Relaxed surfaces of Zr2CCeN2 (C2/m)

Miller indices refer to the conventional cell with roughly a = 14.9 Å, b = 3.3 Å, c = 6.7 Å, beta = 103.0°. A slab's termination, or an adsorbate's site, needn't be the most stable one. Unless it was free, the lattice is the bulk crystal's, which may come from another functional.

A (11-2) slab (10 C, 10 Ce, 20 N and 20 Zr atoms), relaxed in r2SCAN:
60
Lattice="7.6059 0 0 3.0564 9.0207 0 0 0 25.3277" pbc="T T F"
Ce 6.062 2.954 7.795
Ce 4.572 6.041 7.784
N 6.98 5.333 7.889
C 9.866 6.783 7.926
N 5.344 8.348 7.93
N 5.334 0.681 7.978
C 0.799 2.22 7.956
N 3.682 3.668 7.975
Zr 7.729 7.533 8.042
Zr 2.951 1.489 8.077
Zr 1.533 4.484 8.077
Zr 10.649 9.017 8.093
N 7.73 7.567 10.139
N 3.061 1.545 10.172
Zr 5.363 0.748 10.288
Zr 8.311 2.24 10.335
N 6.032 2.92 10.271
Zr 3.754 3.747 10.296
C 1.556 4.458 10.261
Ce 6.797 5.232 10.311
N 4.433 5.912 10.312
Zr 2.293 6.717 10.326
C 10.593 9.015 10.27
Ce 5.32 8.216 10.351
N 5.403 0.783 12.531
Zr 6.085 2.956 12.64
N 3.786 3.769 12.564
Ce 2.998 1.44 12.663
C 8.261 2.229 12.664
Zr 9.074 4.453 12.664
Zr 4.457 5.95 12.687
C 2.28 6.677 12.664
Ce 7.543 7.466 12.665
Zr 10.602 8.963 12.664
N 6.756 5.138 12.764
N 5.138 8.123 12.796
Ce 5.221 0.69 14.977
Zr 8.248 2.189 15.002
N 6.108 2.994 15.016
Ce 3.745 3.674 15.017
Zr 6.787 5.159 15.032
Zr 9.836 6.666 14.993
Zr 5.179 8.158 15.04
C 8.986 4.448 15.067
N 4.509 5.986 15.056
C 10.61 8.911 15.058
N 2.812 1.34 15.189
N 7.48 7.361 15.155
Zr 10.555 8.91 17.235
Zr 2.812 1.374 17.285
Zr 9.009 4.422 17.251
Zr 7.591 7.417 17.251
N 5.198 0.558 17.397
C 8.282 2.123 17.402
N 3.562 3.573 17.439
N 6.86 5.238 17.353
C 9.743 6.686 17.372
N 5.207 8.225 17.35
Ce 5.97 2.866 17.544
Ce 4.479 5.952 17.532

A (100) slab (4 C, 4 Ce, 8 N and 8 Zr atoms), relaxed in r2SCAN:
24
Lattice="3.3413 0 0 0 6.7867 0 0 0 27.6087" pbc="T T F"
Ce 0 3.312 7.767
N 1.671 1.488 7.884
N 1.671 5.135 7.912
Zr 0 6.709 8.027
Zr 1.671 1.646 10.227
C 0 3.323 10.193
Zr 1.671 4.989 10.23
C 0 6.709 10.169
N 1.671 1.753 12.498
Zr 0 3.311 12.536
N 1.671 4.878 12.616
Ce 0 6.675 12.635
Ce 1.671 1.557 14.974
N 0 3.354 14.992
Zr 1.671 4.921 15.073
N 0 6.479 15.111
C 1.671 1.524 17.44
Zr 0 3.244 17.378
C 1.671 4.91 17.416
Zr 0 6.586 17.382
Zr 1.671 1.523 19.582
N 0 3.097 19.697
N 0 6.745 19.724
Ce 1.671 4.92 19.842
